Relaxed point defects in Y6PtCl10 (P-1)

Each is one defect in a periodic cell, named by the atoms that it adds and removes. Nearby atoms may have rearranged, and its site needn't be the most stable one. Unless it was free, the lattice is the bulk crystal's, which may come from another functional.

Y in place of one Cl atom (Cl29Pt3Y19, charge +2), loosely relaxed in r2SCAN+rVV10:
51
Lattice="-3.6799 4.8163 7.941 5.9559 -3.5407 7.9308 11.363 8.3531 -0.0106" pbc="T T T"
Y 2.119 0.509 1.614
Y 10.25 6.945 1.973
Cl 1.079 2.952 2.37
Cl 4.655 0.972 2.896
Cl 8.862 9.191 2.946
Cl 12.49 7.299 3.583
Cl 5.486 7.424 3.62
Cl 9.152 5.775 4.244
Cl 5.75 3.89 4.786
Cl 1.929 1.886 5.558
Cl 9.13 1.783 5.67
Y 11.35 6.133 5.83
Y 4.475 6.169 5.811
Y 8.15 4.19 6.357
Y 1.214 4.332 6.403
Y 4.256 2.503 6.571
Cl 3.186 8.471 6.574
Cl 10.218 8.572 6.586
Y 8.766 10.932 6.946
Y 11.345 2.487 6.969
Cl 6.872 6.661 7.1
Cl 6.09 0.539 7.281
Cl 13.805 6.579 7.285
Cl -0.107 6.596 7.421
Pt 5.983 -3.499 7.925
Pt 3.446 4.749 7.858
Pt 10.289 4.828 7.862
Cl 13.817 3.099 8.438
Cl -0.148 3.091 8.568
Y 9.302 7.185 8.804
Y 4.733 -1.378 8.918
Y 2.446 7.123 8.869
Cl 7.789 9.476 9.092
Cl 10.544 1.124 9.249
Cl 3.381 1.054 9.262
Y 5.69 5.392 9.315
Y 12.376 5.381 9.464
Y 5.984 1.884 9.896
Y 2.301 3.491 9.922
Y 9.182 3.608 9.917
Cl 11.5 7.824 10.146
Cl 4.616 7.723 10.194
Cl 7.941 5.962 10.848
Cl 4.65 3.747 11.478
Cl 7.973 2.27 12.116
Cl 1.217 2.529 12.316
Cl 4.751 0.522 12.851
Cl 9.099 8.703 12.957
Cl 12.563 6.761 13.488
Y 3.422 2.758 13.935
Y 11.58 9.112 14.209

Y in place of one Cl atom (Cl29Pt3Y19, charge +4), loosely relaxed in r2SCAN+rVV10:
51
Lattice="-3.6799 4.8163 7.941 5.9559 -3.5407 7.9308 11.363 8.3531 -0.0106" pbc="T T T"
Y 2.101 0.439 1.636
Y 10.217 6.888 1.989
Cl 1.004 2.846 2.463
Cl 4.615 0.952 2.903
Cl 8.875 9.155 2.96
Cl 12.385 7.279 3.634
Cl 5.457 7.401 3.62
Cl 9.174 5.708 4.317
Cl 5.705 3.84 4.822
Cl 1.961 1.827 5.632
Cl 9.119 1.828 5.594
Y 4.478 6.147 5.846
Y 11.359 6.1 5.909
Y 8.065 4.184 6.309
Y 1.218 4.269 6.421
Cl 3.094 8.415 6.524
Y 4.257 2.453 6.682
Cl 10.254 8.509 6.664
Y 11.346 2.408 6.922
Y 8.774 10.891 6.924
Cl 6.868 6.639 7.139
Cl 6.143 0.488 7.342
Cl 13.771 6.525 7.35
Cl -0.111 6.545 7.451
Pt 3.431 4.749 7.898
Pt 10.278 4.826 7.869
Pt 7.69 13.15 7.927
Cl 13.784 3.06 8.444
Cl -0.15 3.047 8.594
Y 4.727 -1.426 8.904
Y 2.368 7.111 8.873
Y 9.288 7.244 8.875
Cl 7.748 9.447 9.072
Cl 10.475 1.157 9.191
Cl 3.504 1.074 9.298
Y 5.604 5.487 9.381
Y 12.418 5.339 9.558
Y 9.218 3.611 9.851
Y 2.288 3.49 9.974
Y 6.065 1.817 10.056
Cl 4.563 7.83 10.123
Cl 11.517 7.772 10.187
Cl 7.987 5.894 10.856
Cl 4.689 3.744 11.501
Cl 8.012 2.219 12.094
Cl 1.226 2.532 12.363
Cl 4.762 0.536 12.86
Cl 9.043 8.678 12.973
Cl 12.566 6.726 13.481
Y 3.432 2.76 13.98
Y 11.571 9.067 14.193

Y in place of one Cl atom (Cl29Pt3Y19, charge -2, atomic moments summing to 1.2 μB), loosely relaxed in r2SCAN+rVV10:
51
Lattice="-3.6799 4.8163 7.941 5.9559 -3.5407 7.9308 11.363 8.3531 -0.0106" pbc="T T T"
Y 2.124 0.384 1.743
Y 10.4 7.052 2.186
Cl 1.238 2.95 2.363
Cl 4.609 1.087 2.932
Cl 9.048 5.819 4.273
Cl 5.747 3.827 5.044
Cl 9.242 1.87 5.63
Cl 2.187 1.8 5.698
Y 11.45 6.218 5.768
Cl 6.609 10.18 5.761
Y 4.392 6.125 5.868
Y 8.248 4.265 6.315
Y 1.167 4.222 6.357
Cl 10.101 8.533 6.405
Cl 3.165 8.533 6.556
Cl 5.842 0.17 6.69
Y 11.423 2.575 7.035
Y 4.348 2.523 7.076
Cl -0.138 6.609 7.259
Cl 6.8 6.558 7.26
Cl 13.879 6.579 7.3
Y 8.827 10.843 7.313
Pt 3.297 4.839 7.922
Pt 10.337 4.871 7.875
Pt 5.95 -3.479 7.983
Cl -0.037 2.942 8.46
Cl 6.803 3.122 8.563
Cl 13.761 3.061 8.6
Y 9.245 7.234 8.694
Y 2.187 7.131 8.765
Y 4.983 -1.224 8.993
Cl 10.466 1.19 9.245
Cl 3.425 1.144 9.3
Y 12.445 5.432 9.435
Cl 7.492 9.317 9.362
Y 5.365 5.435 9.521
Y 9.222 3.593 9.935
Y 2.13 3.544 10.003
Cl 4.339 7.803 10.211
Cl 11.47 7.859 10.198
Y 9.928 10.233 10.659
Cl 7.883 5.873 10.774
Cl 14.82 5.836 10.874
Cl 4.391 3.91 11.597
Cl 11.426 3.932 11.552
Cl 8.153 2.264 12.184
Cl 1.072 2.193 12.27
Cl 4.659 0.314 12.941
Cl 9.123 8.59 12.892
Y 3.404 2.569 13.897
Y 11.572 8.983 14.416

Y in place of one Cl atom (Cl29Pt3Y19, charge -4), loosely relaxed in r2SCAN+rVV10:
51
Lattice="-3.6799 4.8163 7.941 5.9559 -3.5407 7.9308 11.363 8.3531 -0.0106" pbc="T T T"
Pt 0.006 0.055 0.064
Y 2.337 0.346 1.555
Y 10.503 7.062 2.231
Cl 1.405 2.979 2.25
Cl 4.616 1.231 3.04
Cl 9.042 5.788 4.246
Cl 5.726 3.822 5.088
Cl 9.241 1.896 5.625
Cl 2.069 1.837 5.712
Y 11.48 6.199 5.744
Cl 6.622 10.183 5.753
Y 4.314 6.088 5.864
Y 8.234 4.285 6.328
Cl 10.08 8.487 6.34
Y 0.931 4.236 6.578
Cl 3.186 8.538 6.58
Cl 5.812 0.162 6.686
Y 11.431 2.577 7.05
Y 4.222 2.505 7.098
Cl 6.77 6.551 7.264
Cl 13.888 6.566 7.287
Y 8.907 10.843 7.285
Pt 3.264 4.839 7.934
Pt 10.335 4.872 7.862
Cl -0.075 2.712 8.5
Cl 13.778 3.045 8.607
Cl 6.796 3.129 8.575
Y 9.275 7.273 8.686
Y 2.128 7.106 8.773
Y 5.096 -1.213 9.041
Cl 3.421 1.128 9.335
Cl 10.526 1.23 9.295
Cl 7.552 9.356 9.337
Y 12.455 5.423 9.417
Y 5.306 5.394 9.53
Y 9.222 3.62 9.943
Y 1.905 3.593 10.03
Cl 4.326 7.798 10.202
Cl 11.516 7.823 10.181
Y 9.994 10.189 10.654
Cl 7.875 5.905 10.752
Cl 14.849 5.826 10.869
Cl 11.429 3.947 11.57
Cl 4.296 3.956 11.622
Cl 8.115 2.292 12.162
Cl 1.124 2.096 12.296
Cl 4.668 0.3 12.803
Cl 9.147 8.546 12.898
Y 3.453 2.512 13.896
Y 11.597 8.983 14.446
Cl 5.824 3.315 15.069

Y in place of one Cl atom (Cl29Pt3Y19, charge +3, atomic moments summing to 0.7 μB), loosely relaxed in r2SCAN+rVV10:
51
Lattice="-3.6799 4.8163 7.941 5.9559 -3.5407 7.9308 11.363 8.3531 -0.0106" pbc="T T T"
Y 2.103 0.462 1.637
Y 10.235 6.899 1.975
Cl 1.014 2.881 2.452
Cl 4.63 0.955 2.908
Cl 8.857 9.151 2.947
Cl 12.428 7.277 3.622
Cl 5.467 7.381 3.621
Cl 9.164 5.745 4.289
Cl 5.719 3.835 4.829
Cl 1.951 1.827 5.629
Cl 9.122 1.813 5.624
Y 4.477 6.14 5.845
Y 11.353 6.108 5.886
Y 8.107 4.191 6.314
Y 1.219 4.279 6.427
Cl 3.114 8.424 6.545
Cl 10.237 8.525 6.641
Y 4.255 2.45 6.671
Y 11.341 2.439 6.947
Y 8.769 10.901 6.934
Cl 6.865 6.633 7.135
Cl 6.125 0.493 7.329
Cl 13.784 6.538 7.33
Cl -0.112 6.552 7.446
Pt 3.438 4.736 7.896
Pt -3.667 4.808 7.937
Pt 10.265 4.811 7.873
Cl 13.79 3.057 8.444
Cl -0.152 3.056 8.59
Y 4.734 -1.42 8.911
Y 2.4 7.103 8.877
Y 9.29 7.199 8.857
Cl 7.766 9.444 9.082
Cl 10.505 1.129 9.218
Cl 3.465 1.053 9.31
Y 5.639 5.427 9.378
Y 12.385 5.334 9.515
Y 9.185 3.578 9.896
Y 6.037 1.867 10.046
Y 2.285 3.485 9.966
Cl 4.583 7.779 10.162
Cl 11.514 7.778 10.168
Cl 7.966 5.924 10.869
Cl 4.639 3.767 11.523
Cl 7.999 2.223 12.122
Cl 1.209 2.518 12.348
Cl 4.765 0.539 12.849
Cl 9.057 8.682 12.969
Cl 12.562 6.722 13.486
Y 3.417 2.756 13.97
Y 11.57 9.068 14.2

Y in place of one Cl atom (Cl29Pt3Y19, charge +1, atomic moments summing to 1.9 μB), loosely relaxed in r2SCAN+rVV10:
51
Lattice="-3.6799 4.8163 7.941 5.9559 -3.5407 7.9308 11.363 8.3531 -0.0106" pbc="T T T"
Y 2.1 0.598 1.557
Y 10.26 7.056 1.976
Cl 4.588 0.982 2.881
Cl 5.44 7.429 3.635
Cl 12.476 7.386 3.597
Cl 9.143 5.863 4.247
Cl 5.753 3.886 4.862
Cl 2.166 1.87 5.614
Cl 9.106 1.825 5.711
Y 11.364 6.104 5.831
Y 4.491 6.152 5.88
Cl 5.615 0.047 6.339
Y 8.148 4.242 6.337
Y 1.321 4.234 6.446
Cl 3.196 8.486 6.614
Cl 10.271 8.547 6.596
Y 4.479 2.494 6.916
Y 11.323 2.465 6.999
Y 8.796 10.878 6.994
Cl 13.785 6.498 7.235
Cl 6.882 6.73 7.162
Cl -0.072 6.543 7.343
Pt 10.262 4.811 7.886
Pt 3.475 4.801 7.966
Cl 13.794 3.081 8.488
Cl -0.147 3.103 8.58
Y 4.837 -1.252 8.676
Y 9.269 7.172 8.802
Y 2.403 7.129 8.901
Cl 7.851 9.512 9.202
Cl 3.36 1.08 9.258
Cl 10.52 1.126 9.268
Y 5.683 5.475 9.441
Y 12.356 5.351 9.473
Cl 7.07 -0.436 10.027
Y 2.294 3.535 10.012
Y 9.117 3.551 9.955
Cl 11.47 7.78 10.139
Y 5.857 2.093 10.2
Cl 4.565 7.818 10.244
Cl 14.852 5.815 10.725
Cl 8.003 5.992 10.923
Cl 4.474 4.054 11.667
Cl 1.249 2.138 12.146
Cl 8.045 2.295 12.242
Cl 4.872 0.491 12.754
Cl 9.081 8.653 12.977
Cl 12.609 6.654 13.51
Y 3.425 2.626 13.828
Y 11.59 9.008 14.21
Pt 2.312 1.274 15.82

Y in place of one Cl atom (Cl29Pt3Y19, charge -1, atomic moments summing to 1.9 μB), loosely relaxed in r2SCAN+rVV10:
51
Lattice="-3.6799 4.8163 7.941 5.9559 -3.5407 7.9308 11.363 8.3531 -0.0106" pbc="T T T"
Pt 0.004 0.024 0.095
Y 2.091 0.453 1.779
Y 10.33 7.046 2.205
Cl 1.179 2.976 2.389
Cl 4.614 1.053 2.909
Cl 9.004 5.847 4.298
Cl 5.76 3.828 5.033
Cl -1.27 3.836 5.083
Cl 9.234 1.851 5.631
Cl 2.215 1.804 5.686
Y 11.43 6.209 5.764
Cl 6.586 10.178 5.772
Y 4.432 6.142 5.87
Y 1.242 4.244 6.306
Y 8.25 4.248 6.312
Cl 10.125 8.54 6.411
Cl 3.17 8.534 6.559
Cl 5.836 0.144 6.688
Y 11.405 2.568 7.025
Y 4.381 2.517 7.062
Cl -0.132 6.566 7.29
Cl 6.815 6.553 7.269
Cl 13.883 6.577 7.289
Y 8.794 10.817 7.274
Pt 3.325 4.835 7.919
Pt 10.334 4.873 7.872
Cl -0.032 3.017 8.468
Cl 6.81 3.112 8.56
Cl 13.745 3.06 8.592
Y 9.246 7.236 8.689
Y 2.217 7.137 8.765
Y 4.951 -1.237 8.979
Cl 10.464 1.178 9.231
Cl 3.447 1.144 9.294
Cl 7.422 9.314 9.336
Y 12.437 5.438 9.429
Y 5.393 5.435 9.524
Y 9.227 3.587 9.929
Y 2.21 3.554 9.986
Cl 4.354 7.793 10.217
Cl 11.461 7.874 10.183
Y 9.837 10.228 10.621
Cl 7.894 5.873 10.77
Cl 14.801 5.843 10.877
Cl 11.43 3.931 11.541
Cl 4.403 3.885 11.614
Cl 1.041 2.199 12.24
Cl 8.176 2.281 12.188
Cl 9.159 8.618 12.897
Y 3.402 2.558 13.935
Y 11.575 8.991 14.438

Y in place of one Cl atom (Cl29Pt3Y19, charge -3, atomic moments summing to 0.6 μB), loosely relaxed in r2SCAN+rVV10:
51
Lattice="-3.6799 4.8163 7.941 5.9559 -3.5407 7.9308 11.363 8.3531 -0.0106" pbc="T T T"
Pt 0.034 0.051 0.053
Y 2.257 0.35 1.659
Y 10.472 7.071 2.224
Cl 1.395 2.98 2.257
Cl 4.627 1.154 3.025
Cl 9.061 5.778 4.25
Cl 5.724 3.833 5.06
Cl 9.235 1.878 5.628
Cl 2.089 1.837 5.701
Y 11.481 6.209 5.723
Cl 6.622 10.18 5.775
Y 4.327 6.099 5.868
Y 8.232 4.269 6.323
Cl 10.075 8.482 6.343
Y 1.001 4.235 6.501
Cl 3.187 8.538 6.587
Cl 5.82 0.17 6.691
Y 4.259 2.518 7.071
Y 11.412 2.565 7.052
Cl 6.773 6.553 7.252
Cl 13.874 6.559 7.3
Y 8.886 10.819 7.308
Pt 10.341 4.881 7.849
Pt 3.255 4.84 7.931
Cl -0.055 2.755 8.479
Cl 6.785 3.124 8.564
Cl 13.774 3.064 8.599
Y 9.25 7.255 8.677
Y 2.163 7.121 8.792
Y 5.087 -1.218 9.038
Cl 3.43 1.125 9.307
Cl 10.514 1.215 9.297
Y 12.444 5.419 9.435
Cl 7.537 9.35 9.361
Y 5.322 5.409 9.509
Y 9.212 3.611 9.922
Y 2.01 3.546 10.004
Cl 4.338 7.797 10.218
Cl 11.455 7.823 10.219
Y 9.978 10.221 10.669
Cl 7.866 5.894 10.752
Cl 14.837 5.846 10.858
Cl 4.341 3.937 11.599
Cl 11.41 3.937 11.566
Cl 8.114 2.296 12.176
Cl 1.083 2.184 12.309
Cl 4.664 0.323 12.833
Cl 9.145 8.561 12.906
Y 3.436 2.552 13.89
Y 11.604 8.988 14.444
Cl 5.835 3.248 15.103

Pt in place of one Y atom (Cl30Pt4Y17, charge +1), loosely relaxed in r2SCAN+rVV10:
51
Lattice="-3.6799 4.8163 7.941 5.9559 -3.5407 7.9308 11.363 8.3531 -0.0106" pbc="T T T"
Pt 1.223 0.968 1.954
Y 10.894 7.244 2.399
Cl 4.263 0.795 2.577
Cl 9.017 9.238 2.844
Cl 5.489 7.31 3.647
Cl 12.934 7.099 4.021
Cl 9.431 5.728 4.227
Cl 5.792 3.913 5.03
Cl 2.393 1.866 5.392
Cl 9.241 1.882 5.635
Cl 6.595 10.104 5.702
Y 11.524 6.091 6.021
Y 4.47 6.184 5.978
Y 1.221 4.154 6.075
Y 8.273 4.261 6.308
Cl 9.992 8.361 6.524
Cl 5.937 0.121 6.722
Cl 3.21 8.505 6.703
Y 4.426 2.493 6.954
Y 11.42 2.491 7.09
Y 8.776 10.774 7.055
Cl 14.003 6.413 7.418
Cl 6.834 6.587 7.396
Pt -3.584 4.775 7.823
Pt 3.257 4.772 7.848
Pt 10.322 4.796 7.989
Cl -0.091 2.772 8.128
Cl 13.906 3.083 8.507
Cl 6.78 3.162 8.485
Y 1.992 7.027 8.76
Y 9.279 7.1 8.919
Y 5.138 -1.083 9.079
Cl 3.397 1.101 9.127
Cl 10.389 1.102 9.239
Cl 8 9.586 9.372
Y 5.311 5.441 9.536
Y 12.446 5.316 9.579
Y 1.996 3.442 9.764
Y 9.166 3.461 9.957
Cl 4.155 7.707 10.234
Cl 11.504 7.733 10.256
Cl 6.835 0.231 10.487
Cl 7.799 5.775 10.825
Cl 4.178 3.855 11.443
Cl 1.231 2.174 12.231
Cl 8.262 2.459 12.323
Cl 4.512 0.281 12.964
Cl 9.091 8.572 13.002
Y 3.435 2.673 13.781
Y 11.571 8.951 14.223
Cl 5.883 3.042 14.781

Pt in place of one Y atom (Cl30Pt4Y17, charge +3), relaxed in r2SCAN+rVV10:
51
Lattice="-3.6799 4.8163 7.941 5.9559 -3.5407 7.9308 11.363 8.3531 -0.0106" pbc="T T T"
Pt 11.349 8.341 0.175
Y 2.008 0.484 1.711
Y 10.283 6.816 2.423
Cl 1.107 2.882 2.456
Cl 4.504 0.934 2.927
Cl 8.936 9.213 3.119
Cl 7.97 5.933 3.606
Cl 12.533 7.248 3.664
Cl 5.671 3.801 5.005
Cl 2.287 1.847 5.672
Cl 9.387 2.006 5.664
Y 8.274 4.44 5.766
Pt 10.285 6.143 5.837
Y 4.416 6.089 5.877
Y 1.228 4.167 6.322
Cl 10.483 8.899 6.525
Cl 3.109 8.375 6.663
Cl 5.865 0.17 6.886
Y 11.688 2.456 6.876
Y 8.776 10.843 6.997
Y 4.397 2.499 7.088
Cl 6.86 6.512 7.163
Cl -0.21 6.526 7.448
Cl 13.938 6.491 7.642
Pt 10.584 4.667 7.877
Pt 3.321 4.785 7.961
Cl 6.997 3.207 8.326
Y 9.37 7.225 8.278
Cl 13.936 3.045 8.475
Cl -0.23 3.143 8.593
Y 2.259 7.042 8.912
Y 4.825 -1.191 9.128
Cl 7.859 9.344 9.133
Cl 10.657 1.194 9.205
Cl 3.456 1.172 9.341
Y 5.482 5.34 9.528
Y 12.532 5.242 9.669
Y 9.248 3.408 9.878
Cl 11.411 7.595 9.939
Y 2.188 3.483 10.029
Cl 4.454 7.639 10.307
Cl 8.094 5.846 10.413
Cl 4.437 3.93 11.646
Cl 11.052 4.241 11.689
Cl 8.182 2.199 12.168
Cl 1.263 2.281 12.381
Cl 4.675 0.46 13.002
Cl 9.444 8.432 13.003
Cl 12.585 6.818 13.576
Y 3.419 2.741 13.938
Y 11.62 9.168 14.448

Pt in place of one Y atom (Cl30Pt4Y17, charge -1, atomic moments summing to 1.4 μB), loosely relaxed in r2SCAN+rVV10:
51
Lattice="-3.6799 4.8163 7.941 5.9559 -3.5407 7.9308 11.363 8.3531 -0.0106" pbc="T T T"
Pt 11.362 8.303 0.267
Y 2.108 0.611 1.805
Y 10.484 6.991 2.579
Cl 4.645 1.049 2.974
Cl 8.875 9.408 3.038
Cl 8.034 6.287 3.677
Cl 12.804 7.378 3.821
Cl 5.762 3.884 5.046
Cl -1.256 3.853 5.205
Pt 10.969 5.088 5.239
Cl 2.269 1.927 5.666
Cl 8.997 1.898 5.686
Y 8.467 4.556 5.666
Y 4.442 6.189 5.909
Cl 6.667 10.129 5.885
Y 1.263 4.28 6.381
Y 11.428 2.648 6.498
Cl 5.765 0.111 6.715
Cl 10.06 8.573 6.651
Y 4.426 2.557 7.098
Cl 6.902 6.527 7.284
Y 8.776 10.869 7.283
Cl 13.924 6.466 7.442
Cl -0.178 6.557 7.425
Pt 10.368 4.913 7.837
Pt 3.341 4.874 7.961
Cl 13.587 2.994 8.298
Cl 6.741 3.066 8.646
Cl -0.116 3.121 8.651
Y 2.271 7.175 8.845
Y 9.372 7.209 8.78
Y 4.831 -1.308 8.972
Cl 10.464 1.256 8.986
Cl 3.507 1.178 9.313
Y 12.504 5.263 9.453
Y 5.419 5.406 9.544
Cl 7.874 9.405 9.477
Y 9.164 3.49 9.733
Y 2.261 3.541 10.027
Cl 11.661 7.727 9.994
Cl 7.074 -0.499 10.248
Cl 4.46 7.809 10.266
Cl 7.931 5.785 10.72
Cl 11.041 4.204 11.531
Cl 4.428 3.879 11.686
Cl 8.222 2.225 12.176
Cl 1.258 2.154 12.307
Cl 9.69 8.067 12.711
Y 3.335 2.557 14.033
Y 11.588 8.998 14.441
Cl 8.999 4.944 14.476

Pt in place of one Y atom (Cl30Pt4Y17, charge -3), loosely relaxed in r2SCAN+rVV10:
51
Lattice="-3.6799 4.8163 7.941 5.9559 -3.5407 7.9308 11.363 8.3531 -0.0106" pbc="T T T"
Cl 1.476 2.778 2.021
Y 10.327 6.882 1.991
Cl 9.005 9.27 2.797
Cl 4.519 0.968 2.981
Cl 5.513 7.286 3.603
Cl 12.289 7.578 3.733
Cl 9.061 5.971 4.376
Cl 5.736 3.869 5.065
Cl 2.172 1.872 5.512
Cl 9.208 1.986 5.604
Cl 6.124 9.893 5.765
Y 4.35 6.15 5.938
Y 11.382 6.29 5.958
Y 1.009 4.206 6.175
Y 8.204 4.332 6.379
Cl 5.755 0.138 6.562
Cl 10.301 8.602 6.815
Y 4.258 2.479 7
Y 11.381 2.601 7.034
Pt -1.461 3.485 6.987
Cl 13.93 6.426 7.302
Cl 6.731 6.566 7.37
Pt 3.167 4.771 7.904
Pt 7.666 13.078 7.913
Pt 10.299 4.892 7.953
Cl 13.772 3.036 8.567
Cl 6.744 3.112 8.556
Y 5.127 -1.322 8.779
Y 2.045 7.042 8.787
Y 9.263 7.245 8.873
Cl 3.32 1.014 9.094
Cl 10.473 1.188 9.246
Y -1.342 5.06 9.247
Y 5.241 5.38 9.501
Y 12.433 5.376 9.513
Cl 7.543 9.215 9.741
Cl -0.417 2.57 9.806
Y 9.205 3.549 9.947
Y 2.088 3.392 9.97
Cl 4.215 7.764 10.193
Cl 11.395 7.622 10.413
Cl 7.775 5.762 10.815
Cl 4.114 4.202 11.679
Cl 5.283 1.021 11.885
Cl 1.539 1.744 12.172
Cl 8.276 2.274 12.155
Cl 9.08 8.776 13.031
Y 3.652 2.247 13.693
Y 11.679 8.777 14.22
Cl 8.961 4.945 14.527
Cl 5.791 3.362 15.06

Pt in place of one Y atom (Cl30Pt4Y17, charge -2, atomic moments summing to 0.7 μB), relaxed in r2SCAN+rVV10:
51
Lattice="-3.6799 4.8163 7.941 5.9559 -3.5407 7.9308 11.363 8.3531 -0.0106" pbc="T T T"
Cl 1.412 2.693 2.024
Y 10.307 6.892 2.014
Cl 8.996 9.273 2.807
Cl 4.522 0.949 2.97
Cl 5.501 7.32 3.624
Cl 12.287 7.574 3.716
Cl 9.082 5.99 4.371
Cl 5.74 3.871 5.059
Cl 2.173 1.864 5.52
Cl 9.204 1.993 5.602
Cl 6.21 9.967 5.849
Y 4.344 6.148 5.93
Y 11.378 6.322 5.977
Y 1.045 4.205 6.185
Y 8.207 4.344 6.372
Cl 5.771 0.074 6.576
Cl 10.278 8.631 6.821
Y 4.278 2.477 6.982
Y 11.365 2.605 7.025
Pt -1.463 3.501 6.999
Cl 13.927 6.438 7.307
Cl 6.726 6.569 7.362
Pt 3.175 4.765 7.907
Pt 10.297 4.9 7.947
Pt 7.654 13.065 7.9
Cl 6.747 3.108 8.538
Cl 13.805 3.076 8.538
Y 5.062 -1.342 8.775
Y 2.062 7.049 8.791
Y 9.249 7.247 8.874
Cl 3.346 0.996 9.079
Cl 10.477 1.193 9.239
Y -1.336 4.999 9.296
Y 5.256 5.375 9.492
Y 12.408 5.385 9.526
Cl 7.531 9.255 9.694
Cl -0.392 2.548 9.807
Y 9.204 3.556 9.941
Y 2.119 3.376 9.967
Cl 4.225 7.752 10.187
Cl 11.356 7.608 10.456
Cl 7.767 5.763 10.81
Cl 4.123 4.204 11.677
Cl 5.266 1.012 11.908
Cl 1.579 1.702 12.139
Cl 8.273 2.251 12.141
Cl 9.071 8.806 13.018
Y 3.664 2.255 13.669
Y 11.641 8.838 14.165
Cl 8.974 4.949 14.53
Cl 5.762 3.332 15.102

Pt in place of one Y atom (Cl30Pt4Y17, charge -4, atomic moments summing to 0.7 μB), loosely relaxed in r2SCAN+rVV10:
51
Lattice="-3.6799 4.8163 7.941 5.9559 -3.5407 7.9308 11.363 8.3531 -0.0106" pbc="T T T"
Cl 1.485 2.786 2.01
Y 10.314 6.889 1.978
Cl 4.52 0.967 2.963
Cl 5.544 7.285 3.586
Cl 12.254 7.6 3.746
Cl 9.046 5.961 4.383
Cl 5.758 3.882 5.064
Cl 2.248 1.84 5.491
Cl 9.217 1.982 5.604
Cl 6.048 9.874 5.772
Y 4.383 6.171 5.953
Y 11.369 6.289 5.952
Y 1.065 4.182 6.108
Y 8.21 4.323 6.389
Cl 5.777 0.182 6.59
Cl 10.259 8.589 6.804
Y 4.285 2.498 7.013
Y 11.396 2.61 7.034
Pt -1.371 3.523 7.041
Cl 13.889 6.457 7.279
Cl 6.754 6.564 7.396
Pt 3.196 4.778 7.901
Pt 7.63 13.084 7.921
Pt 10.298 4.893 7.95
Cl 13.757 3.043 8.557
Cl 6.759 3.116 8.577
Y 5.115 -1.297 8.791
Y 2.026 7.022 8.752
Y 9.252 7.241 8.87
Cl 3.29 1.027 9.083
Cl 10.494 1.19 9.251
Y -1.377 5.036 9.259
Y 5.235 5.38 9.53
Y 12.442 5.38 9.491
Cl 7.513 9.178 9.774
Cl -0.467 2.543 9.893
Y 2.042 3.39 9.932
Y 9.226 3.546 9.941
Cl 4.185 7.761 10.195
Cl 11.38 7.603 10.417
Cl 14.928 5.759 10.741
Cl 7.793 5.751 10.826
Cl 4.074 4.185 11.668
Cl 5.32 1.03 11.842
Cl 1.578 1.711 12.15
Cl 8.32 2.293 12.149
Cl 9.064 8.777 13.014
Y 3.672 2.169 13.726
Y 11.685 8.797 14.217
Cl 8.943 4.95 14.515
Cl 5.787 3.387 15.046

Pt in place of one Cl atom (Cl29Pt4Y18, charge +1), loosely relaxed in r2SCAN+rVV10:
51
Lattice="-3.6799 4.8163 7.941 5.9559 -3.5407 7.9308 11.363 8.3531 -0.0106" pbc="T T T"
Pt 0.005 0.055 0.056
Y 2.109 0.832 1.829
Y 10.268 7.105 2.002
Pt 1.183 3.124 2.614
Cl 4.653 0.934 2.934
Cl 8.898 9.317 2.934
Cl 5.441 7.416 3.631
Cl 12.468 7.355 3.623
Cl 9.266 5.768 4.251
Cl 5.761 3.831 5.003
Cl 9.218 1.843 5.625
Cl 2.26 1.733 5.657
Y 4.428 6.109 5.902
Y 11.431 6.141 5.914
Y 1.234 4.117 6.262
Y 8.225 4.224 6.302
Cl 3.18 8.485 6.594
Cl 10.119 8.48 6.582
Cl 5.875 0.168 6.728
Y 4.411 2.475 7.018
Y 11.394 2.505 7.004
Y 8.782 10.867 7.067
Cl 6.812 6.538 7.317
Cl 13.784 6.556 7.292
Cl -0.152 6.517 7.355
Pt 3.311 4.78 7.902
Pt 10.301 4.809 7.918
Cl -0.162 3.002 8.482
Cl 6.799 3.084 8.537
Cl 13.837 3.1 8.531
Y 2.238 7.099 8.798
Y 9.218 7.114 8.834
Y 5.056 -1.042 9.136
Cl 3.333 1.098 9.197
Cl 10.523 1.139 9.244
Cl 7.783 9.515 9.231
Y 5.384 5.375 9.547
Y 12.396 5.434 9.51
Y 2.173 3.464 9.908
Y 9.205 3.469 9.927
Cl 4.411 7.767 10.192
Cl 11.386 7.795 10.221
Cl 7.86 5.76 10.833
Cl 4.332 3.843 11.589
Cl 8.173 2.221 12.213
Cl 1.236 2.25 12.301
Cl 9.075 8.653 12.945
Cl 4.629 0.361 13.005
Cl 12.538 6.741 13.597
Y 3.394 2.646 13.983
Y 11.507 9.11 14.269

Pt in place of one Cl atom (Cl29Pt4Y18, charge -1), loosely relaxed in r2SCAN+rVV10:
51
Lattice="-3.6799 4.8163 7.941 5.9559 -3.5407 7.9308 11.363 8.3531 -0.0106" pbc="T T T"
Y 2.08 0.623 1.604
Y 10.246 7.069 2.047
Cl 4.583 0.943 2.901
Cl 12.486 7.385 3.647
Cl 5.482 7.436 3.663
Cl 9.149 5.799 4.255
Cl 5.714 3.925 4.868
Cl -1.213 3.835 5.052
Cl 9.203 1.838 5.603
Cl 2.204 1.876 5.581
Cl 6.58 10.212 5.675
Y 11.322 6.098 5.869
Y 4.447 6.17 5.891
Y 1.271 4.245 6.372
Cl 5.71 0.098 6.484
Y 8.08 4.13 6.496
Cl 10.183 8.529 6.608
Cl 3.232 8.541 6.671
Y 11.322 2.495 7.033
Y 4.456 2.56 6.994
Y 8.757 10.892 7.063
Cl 13.791 6.534 7.27
Cl -0.145 6.559 7.34
Cl 6.839 6.662 7.259
Pt 5.955 -3.522 7.949
Pt 3.348 4.827 7.925
Pt 10.292 4.811 7.928
Pt 6.804 2.847 8.57
Cl -0.183 3.092 8.579
Cl 13.793 3.095 8.552
Y 4.88 -1.202 8.793
Y 9.216 7.113 8.819
Y 2.399 7.115 8.916
Cl 3.318 1.071 9.155
Cl 10.506 1.087 9.272
Cl 7.839 9.508 9.278
Y 5.572 5.195 9.435
Y 12.36 5.391 9.494
Y 9.126 3.49 9.942
Y 2.268 3.482 9.955
Cl 7.059 -0.514 10.176
Cl 4.615 7.708 10.193
Cl 11.399 7.788 10.201
Cl 14.842 5.834 10.803
Cl 7.932 5.865 10.911
Cl 4.439 3.828 11.605
Cl 1.186 2.192 12.202
Cl 8.136 2.313 12.285
Cl 9.073 8.656 12.989
Y 3.398 2.593 13.858
Y 11.557 9.062 14.286
